Relaxed structures from a DFT study of interstitial Mg at the 30° Shockley partial in Si (Fd-3m)

They can include metastable forms and reference structures, such as a clean host or a free molecule. Learned potentials proposed many of the starting structures, and made any amorphous part.

The defect in the dipole's cell (MgSi576, charge +2), relaxed in r2SCAN:
577
Lattice="20.5541 -18.8822 0.9265 19.5229 18.8822 -0.7957 0 0 15.3992" pbc="T T T"
Si 11.995 9.017 -0.309
Si 27.565 9.828 -0.265
Si 25.38 6.671 -0.178
Si 25.362 9.02 -0.186
Si 14.236 9.794 -0.195
Si 14.271 12.159 -0.165
Si 16.549 3.531 -0.084
Si 23.223 3.532 -0.072
Si 16.5 5.887 -0.149
Si 23.171 5.883 -0.126
Si 18.725 6.665 -0.122
Si 18.709 9.021 -0.136
Si 20.932 9.804 -0.134
Si 20.942 12.16 -0.104
Si 16.509 12.944 -0.111
Si 23.16 12.947 -0.132
Si 23.195 15.303 -0.066
Si 21.016 2.741 -0.047
Si 16.578 15.303 -0.027
Si 18.814 16.106 -0.013
Si 12.378 -0.411 0.141
Si 18.912 -0.397 0.083
Si 14.55 0.389 0.069
Si 21.116 0.388 0.062
Si 12.421 -2.777 0.266
Si 25.745 -2.746 0.266
Si 28.083 -6.669 0.412
Si 10.288 -6.033 0.434
Si 10.283 -3.725 0.436
Si 30.317 -5.847 0.515
Si 30.328 -3.456 0.468
Si 8.048 -6.723 0.555
Si 5.877 -2.774 0.67
Si 5.951 -0.393 0.849
Si 32.591 -2.715 0.86
Si 3.787 0.409 0.94
Si 39.556 -0.408 1.065
Si 37.367 0.401 1.119
Si 4.064 2.763 1.163
Si 6.332 3.528 1.244
Si 32.816 -0.373 1.284
Si 6.375 5.892 1.321
Si 33.115 3.615 1.429
Si 33.136 5.954 1.475
Si 8.624 6.643 1.521
Si 30.909 2.879 1.645
Si 28.699 6.72 1.603
Si 28.689 9.059 1.627
Si 10.874 9.832 1.584
Si 9.184 -0.625 1.717
Si 10.948 2.692 1.682
Si 13.136 5.875 1.685
Si 26.504 5.898 1.733
Si 15.362 9.022 1.743
Si 24.253 9.798 1.749
Si 13.172 3.513 1.764
Si 26.544 3.545 1.785
Si 19.842 5.88 1.812
Si 15.367 6.662 1.762
Si 22.059 6.663 1.8
Si 22.038 9.015 1.788
Si 17.593 9.803 1.787
Si 24.255 12.147 1.775
Si 17.614 12.162 1.817
Si 19.842 12.95 1.831
Si 28.831 -0.379 1.942
Si 24.475 0.393 1.939
Si 17.678 2.744 1.864
Si 24.347 2.745 1.851
Si 19.895 3.526 1.868
Si 19.895 15.306 1.904
Si 22.118 16.106 1.884
Si 15.595 -0.399 2.043
Si 22.27 -0.401 1.977
Si 11.244 0.366 2.038
Si 17.8 0.392 2.005
Si 17.968 -16.112 2.093
Si 20.194 -15.317 2.076
Si 20.241 -12.96 2.15
Si 20.174 -3.535 2.115
Si 15.723 -2.753 2.129
Si 22.39 -2.753 2.123
Si 15.824 -12.152 2.202
Si 22.471 -12.178 2.168
Si 15.823 -9.803 2.228
Si 22.484 -9.82 2.198
Si 18.039 -9.023 2.192
Si 24.717 -9.043 2.247
Si 18.014 -6.671 2.18
Si 24.704 -6.682 2.226
Si 13.57 -5.903 2.242
Si 20.231 -5.889 2.172
Si 13.525 -3.55 2.192
Si 26.897 -3.532 2.226
Si 11.387 -9.06 2.346
Si 26.935 -5.894 2.306
Si 9.168 -2.884 2.328
Si 29.119 -2.704 2.313
Si 30.887 0.62 2.257
Si 29.199 -9.857 2.406
Si 11.375 -6.723 2.37
Si 31.452 -6.668 2.47
Si 6.942 -5.955 2.499
Si 6.96 -3.617 2.546
Si 33.7 -5.914 2.667
Si 33.757 -3.551 2.748
Si 7.255 0.364 2.697
Si 36.02 -2.773 2.82
Si 2.719 -0.407 2.859
Si 0.53 0.401 2.909
Si 36.296 -0.419 3.035
Si 34.136 0.392 3.116
Si 7.476 2.705 3.152
Si 34.205 2.772 3.3
Si 32.028 6.725 3.417
Si 9.746 3.43 3.539
Si 29.789 3.725 3.532
Si 9.751 5.821 3.48
Si 29.789 6.033 3.538
Si 11.993 9.025 3.537
Si 11.987 6.644 3.582
Si 27.58 9.813 3.579
Si 14.317 2.734 3.73
Si 27.653 2.773 3.709
Si 16.495 5.881 3.703
Si 23.181 5.883 3.721
Si 18.721 6.663 3.729
Si 25.391 6.674 3.667
Si 18.709 9.019 3.713
Si 25.369 9.024 3.662
Si 14.232 9.806 3.655
Si 20.932 9.805 3.716
Si 14.261 12.176 3.675
Si 20.948 12.161 3.744
Si 16.501 12.949 3.743
Si 23.169 12.949 3.716
Si 27.689 0.406 3.832
Si 21.024 2.742 3.801
Si 16.542 3.524 3.769
Si 23.231 3.529 3.773
Si 16.56 15.308 3.814
Si 23.216 15.307 3.781
Si 18.797 16.106 3.84
Si 18.954 -0.395 3.92
Si 25.52 -0.399 3.912
Si 21.158 0.39 3.899
Si 21.279 -16.114 3.994
Si 16.888 -15.307 4.04
Si 23.52 -15.321 4.021
Si 19.053 -2.748 4.029
Si 12.224 -0.429 4.048
Si 14.437 0.385 3.95
Si 16.921 -12.951 4.107
Si 23.576 -12.962 4.096
Si 19.14 -12.168 4.083
Si 19.145 -9.812 4.113
Si 21.369 -9.033 4.119
Si 21.347 -6.677 4.105
Si 16.902 -5.889 4.105
Si 23.573 -5.899 4.134
Si 16.846 -3.537 4.053
Si 23.52 -3.544 4.069
Si 12.414 -2.774 4.123
Si 25.739 -2.745 4.108
Si 25.818 -12.19 4.162
Si 12.51 -9.827 4.24
Si 25.841 -9.823 4.185
Si 14.714 -9.024 4.162
Si 14.692 -6.676 4.155
Si 28.082 -9.045 4.302
Si 28.089 -6.666 4.255
Si 10.244 -5.913 4.291
Si 10.224 -3.552 4.299
Si 30.343 -3.461 4.293
Si 8.046 -6.723 4.405
Si 30.327 -5.848 4.352
Si 5.918 -2.793 4.514
Si 6.131 -0.431 4.636
Si 32.624 -2.732 4.651
Si 3.925 0.391 4.745
Si 30.934 0.621 4.71
Si 32.981 -0.401 4.998
Si 39.502 -0.408 4.955
Si 37.314 0.403 5.01
Si 4.084 2.755 5.002
Si 6.346 3.518 5.078
Si 33.134 3.63 5.238
Si 6.384 5.886 5.161
Si 33.143 5.965 5.317
Si 30.938 2.874 5.357
Si 8.63 6.642 5.366
Si 10.873 9.834 5.434
Si 10.921 2.679 5.547
Si 13.127 5.865 5.535
Si 28.691 6.735 5.495
Si 28.687 9.069 5.5
Si 13.157 3.498 5.618
Si 26.537 3.55 5.631
Si 26.499 5.903 5.591
Si 15.361 6.656 5.611
Si 22.061 6.663 5.645
Si 15.359 9.019 5.588
Si 22.039 9.015 5.636
Si 17.591 9.8 5.635
Si 24.253 9.796 5.598
Si 24.251 12.144 5.629
Si 28.989 -0.354 5.678
Si 17.683 2.745 5.71
Si 24.341 2.748 5.708
Si 19.898 3.527 5.715
Si 19.845 5.88 5.659
Si 17.616 12.159 5.661
Si 19.845 12.949 5.677
Si 19.897 15.306 5.745
Si 22.125 16.107 5.725
Si 15.63 -0.4 5.848
Si 17.827 0.393 5.825
Si 24.436 0.395 5.829
Si 17.962 -16.11 5.948
Si 20.19 -15.314 5.933
Si 22.242 -0.401 5.856
Si 20.238 -12.957 6.002
Si 22.468 -12.173 6.02
Si 15.831 -12.146 6.045
Si 22.486 -9.814 6.048
Si 18.04 -9.021 6.043
Si 18.012 -6.67 6.034
Si 20.229 -5.89 6.023
Si 13.532 -3.554 6.041
Si 20.169 -3.536 5.967
Si 15.729 -2.753 5.971
Si 22.384 -2.753 5.97
Si 11.088 0.348 5.988
Si 15.824 -9.799 6.077
Si 24.72 -9.036 6.097
Si 24.71 -6.673 6.073
Si 13.576 -5.905 6.084
Si 26.945 -5.883 6.147
Si 26.912 -3.517 6.066
Si 29.145 -2.682 6.129
Si 11.388 -9.062 6.17
Si 11.379 -6.726 6.17
Si 29.2 -9.857 6.253
Si 31.445 -6.664 6.316
Si 9.143 -2.874 6.305
Si 6.936 -5.959 6.353
Si 6.943 -3.623 6.425
Si 33.693 -5.917 6.523
Si 33.767 -3.548 6.557
Si 36.017 -2.764 6.675
Si 2.781 -0.406 6.657
Si 0.59 0.4 6.721
Si 7.089 0.393 6.651
Si 36.184 -0.402 6.926
Si 9.14 -0.622 6.961
Si 33.993 0.453 6.961
Si 7.447 2.722 7.022
Si 34.171 2.811 7.145
Si 29.831 3.576 7.338
Si 9.744 5.826 7.333
Si 32.032 6.727 7.264
Si 9.731 3.438 7.394
Si 29.827 5.933 7.375
Si 11.983 6.641 7.431
Si 11.994 9.02 7.382
Si 27.566 9.828 7.432
Si 25.38 6.673 7.52
Si 25.362 9.021 7.513
Si 14.233 9.8 7.501
Si 14.268 12.168 7.52
Si 27.837 0.423 7.603
Si 14.33 2.735 7.576
Si 27.654 2.772 7.552
Si 16.549 3.53 7.616
Si 23.223 3.532 7.625
Si 16.5 5.886 7.551
Si 23.171 5.884 7.574
Si 18.725 6.665 7.578
Si 18.709 9.021 7.563
Si 20.932 9.804 7.566
Si 20.942 12.16 7.596
Si 16.507 12.946 7.587
Si 23.161 12.947 7.568
Si 23.195 15.303 7.635
Si 25.625 -0.391 7.729
Si 21.016 2.741 7.653
Si 16.566 15.305 7.661
Si 18.807 16.106 7.686
Si 21.293 -16.114 7.838
Si 12.378 -0.411 7.84
Si 18.911 -0.397 7.783
Si 14.55 0.389 7.768
Si 21.116 0.388 7.761
Si 16.877 -15.305 7.892
Si 23.533 -15.323 7.862
Si 23.582 -12.963 7.939
Si 19.137 -12.168 7.935
Si 16.838 -3.535 7.905
Si 23.516 -3.539 7.914
Si 19.045 -2.749 7.88
Si 25.738 -2.741 7.938
Si 16.914 -12.948 7.958
Si 25.825 -12.195 8.007
Si 19.146 -9.812 7.963
Si 25.843 -9.825 8.032
Si 14.709 -9.027 8.013
Si 21.37 -9.031 7.969
Si 14.682 -6.678 8.008
Si 21.35 -6.675 7.954
Si 16.893 -5.888 7.957
Si 23.577 -5.896 7.981
Si 12.421 -2.778 7.965
Si 12.495 -9.809 8.091
Si 28.084 -6.662 8.101
Si 10.288 -6.033 8.134
Si 10.283 -3.725 8.136
Si 30.33 -3.452 8.134
Si 28.083 -9.045 8.151
Si 30.327 -5.85 8.207
Si 8.048 -6.723 8.254
Si 5.878 -2.774 8.37
Si 32.648 -2.71 8.477
Si 5.952 -0.393 8.549
Si 3.788 0.409 8.641
Si 39.558 -0.408 8.766
Si 37.371 0.406 8.816
Si 32.864 -0.271 8.91
Si 4.065 2.763 8.863
Si 6.333 3.527 8.944
Si 6.375 5.891 9.02
Si 33.142 3.631 9.123
Si 33.142 5.971 9.173
Si 8.625 6.641 9.22
Si 30.903 3.009 9.323
Si 28.696 6.727 9.303
Si 28.688 9.065 9.328
Si 10.876 9.819 9.28
Si 9.185 -0.625 9.416
Si 10.949 2.692 9.381
Si 13.136 5.876 9.382
Si 26.502 5.903 9.433
Si 15.36 9.025 9.439
Si 24.254 9.799 9.449
Si 24.344 2.748 9.55
Si 13.172 3.513 9.463
Si 26.54 3.55 9.481
Si 19.842 5.88 9.511
Si 15.367 6.663 9.46
Si 22.058 6.663 9.499
Si 22.039 9.016 9.487
Si 17.592 9.804 9.485
Si 24.255 12.147 9.475
Si 17.613 12.163 9.514
Si 19.841 12.95 9.53
Si 28.806 -0.366 9.629
Si 24.472 0.395 9.638
Si 17.678 2.743 9.563
Si 19.895 3.526 9.568
Si 19.891 15.307 9.602
Si 22.115 16.106 9.583
Si 15.595 -0.399 9.742
Si 22.268 -0.4 9.678
Si 11.245 0.366 9.737
Si 17.799 0.392 9.705
Si 17.969 -16.108 9.791
Si 20.196 -15.316 9.777
Si 20.241 -12.959 9.849
Si 20.172 -3.535 9.815
Si 15.723 -2.752 9.829
Si 22.389 -2.751 9.821
Si 22.471 -12.179 9.867
Si 15.832 -12.145 9.9
Si 15.825 -9.798 9.927
Si 22.482 -9.82 9.897
Si 18.041 -9.021 9.891
Si 24.716 -9.047 9.946
Si 18.014 -6.669 9.88
Si 24.696 -6.686 9.925
Si 13.57 -5.903 9.942
Si 20.231 -5.888 9.871
Si 13.525 -3.55 9.892
Si 26.816 -3.553 9.926
Si 30.845 0.76 9.891
Si 11.388 -9.06 10.046
Si 26.932 -5.912 10.003
Si 9.169 -2.884 10.027
Si 29.038 -2.757 9.976
Si 29.197 -9.859 10.104
Si 11.375 -6.722 10.07
Si 31.456 -6.681 10.156
Si 6.942 -5.956 10.199
Si 6.961 -3.618 10.245
Si 33.698 -5.925 10.36
Si 33.764 -3.557 10.442
Si 7.255 0.364 10.397
Si 36.028 -2.768 10.522
Mg 31.36 -1.646 10.583
Si 2.718 -0.408 10.559
Si 0.529 0.4 10.611
Si 36.298 -0.414 10.731
Si 34.135 0.395 10.828
Si 7.477 2.704 10.852
Si 34.201 2.78 11.01
Si 32.031 6.726 11.12
Si 9.747 3.429 11.238
Si 29.774 3.747 11.247
Si 9.752 5.82 11.18
Si 29.786 6.054 11.244
Si 11.994 9.021 11.237
Si 11.987 6.641 11.281
Si 27.581 9.814 11.283
Si 14.316 2.735 11.429
Si 27.644 2.779 11.407
Si 16.495 5.881 11.401
Si 23.181 5.884 11.421
Si 18.72 6.663 11.428
Si 25.39 6.676 11.368
Si 18.708 9.02 11.412
Si 25.368 9.026 11.363
Si 14.232 9.806 11.351
Si 20.932 9.805 11.415
Si 14.261 12.177 11.377
Si 20.948 12.162 11.443
Si 16.502 12.948 11.443
Si 23.169 12.949 11.415
Si 27.69 0.41 11.543
Si 21.023 2.742 11.501
Si 16.542 3.524 11.468
Si 23.23 3.53 11.474
Si 16.557 15.306 11.522
Si 23.216 15.307 11.479
Si 18.794 16.106 11.54
Si 18.953 -0.395 11.62
Si 25.516 -0.394 11.613
Si 14.437 0.385 11.65
Si 21.157 0.39 11.6
Si 21.277 -16.115 11.695
Si 16.891 -15.309 11.741
Si 23.519 -15.323 11.721
Si 19.053 -2.748 11.729
Si 12.224 -0.429 11.747
Si 16.919 -12.951 11.808
Si 23.573 -12.965 11.796
Si 19.14 -12.17 11.783
Si 19.144 -9.813 11.814
Si 21.369 -9.034 11.819
Si 21.345 -6.677 11.805
Si 16.902 -5.889 11.806
Si 23.571 -5.9 11.836
Si 16.846 -3.537 11.753
Si 23.508 -3.544 11.772
Si 12.414 -2.774 11.823
Si 25.723 -2.738 11.831
Si 25.816 -12.195 11.863
Si 12.51 -9.825 11.942
Si 25.835 -9.829 11.886
Si 14.715 -9.023 11.863
Si 14.692 -6.675 11.855
Si 28.077 -9.061 12.004
Si 28.07 -6.684 11.962
Si 10.244 -5.913 11.991
Si 10.224 -3.552 11.999
Si 8.046 -6.723 12.106
Si 30.327 -5.931 12.059
Si 30.297 -3.564 12.086
Si 5.918 -2.793 12.213
Si 6.132 -0.431 12.336
Si 3.925 0.39 12.444
Si 30.936 0.628 12.416
Si 32.693 -2.827 12.46
Si 32.998 -0.416 12.734
Si 39.494 -0.408 12.655
Si 37.301 0.401 12.72
Si 4.083 2.754 12.702
Si 6.346 3.516 12.778
Si 6.383 5.884 12.862
Si 33.14 3.624 12.953
Si 33.141 5.963 13.022
Si 30.937 2.894 13.062
Si 8.63 6.637 13.067
Si 10.875 9.819 13.139
Si 10.921 2.679 13.247
Si 13.127 5.865 13.237
Si 28.692 6.732 13.209
Si 28.687 9.068 13.204
Si 13.157 3.498 13.318
Si 26.536 3.55 13.338
Si 26.498 5.903 13.291
Si 15.36 6.656 13.31
Si 22.06 6.663 13.345
Si 15.358 9.02 13.287
Si 22.038 9.015 13.335
Si 17.591 9.8 13.334
Si 24.252 9.797 13.298
Si 24.25 12.145 13.329
Si 28.983 -0.353 13.391
Si 17.682 2.745 13.41
Si 24.339 2.748 13.408
Si 19.898 3.527 13.415
Si 19.844 5.881 13.358
Si 17.617 12.158 13.362
Si 19.845 12.949 13.376
Si 19.899 15.306 13.444
Si 22.125 16.106 13.423
Si 15.63 -0.4 13.547
Si 17.826 0.393 13.525
Si 24.438 0.395 13.536
Si 20.186 -15.316 13.634
Si 22.242 -0.402 13.556
Si 17.958 -16.112 13.653
Si 20.236 -12.959 13.703
Si 22.466 -12.174 13.721
Si 15.83 -12.15 13.748
Si 22.484 -9.815 13.749
Si 18.039 -9.023 13.744
Si 18.011 -6.671 13.734
Si 20.228 -5.891 13.724
Si 13.532 -3.554 13.741
Si 20.168 -3.537 13.668
Si 15.729 -2.753 13.67
Si 22.382 -2.754 13.678
Si 11.088 0.347 13.688
Si 15.823 -9.801 13.778
Si 24.718 -9.038 13.799
Si 24.707 -6.675 13.776
Si 13.575 -5.906 13.785
Si 26.899 -3.519 13.781
Si 11.388 -9.063 13.872
Si 11.379 -6.727 13.871
Si 26.943 -5.887 13.858
Si 29.129 -2.682 13.881
Si 29.198 -9.863 13.957
Si 31.45 -6.683 14.043
Si 9.142 -2.873 14.005
Si 6.936 -5.959 14.053
Si 6.943 -3.622 14.124
Si 33.7 -5.933 14.234
Si 33.79 -3.574 14.404
Si 36.029 -2.764 14.39
Si 2.778 -0.406 14.355
Si 0.586 0.399 14.419
Si 7.089 0.393 14.351
Si 36.16 -0.4 14.632
Si 9.14 -0.622 14.661
Si 7.447 2.722 14.722
Si 33.954 0.423 14.757
Si 34.162 2.788 14.863
Si 9.744 5.824 15.035
Si 32.03 6.723 14.97
Si 9.731 3.437 15.095
Si 29.845 3.547 15.078
Si 29.833 5.911 15.08
Si 11.983 6.639 15.133
Si 27.843 0.423 15.337
Si 14.33 2.735 15.276
Si 27.656 2.767 15.252
Si 25.631 -0.398 15.431
Si 21.291 -16.115 15.538
Si 16.867 -15.315 15.596
Si 23.531 -15.324 15.561
Si 23.58 -12.965 15.639
Si 19.133 -12.172 15.636
Si 16.837 -3.536 15.605
Si 23.522 -3.539 15.619
Si 19.045 -2.75 15.581
Si 16.91 -12.956 15.661
Si 25.823 -12.197 15.707
Si 19.144 -9.815 15.664
Si 25.842 -9.828 15.733
Si 14.708 -9.029 15.713
Si 21.369 -9.033 15.67
Si 14.682 -6.68 15.708
Si 21.35 -6.676 15.654
Si 16.892 -5.889 15.657
Si 23.577 -5.896 15.685
Si 12.494 -9.813 15.792
Si 28.081 -9.049 15.853
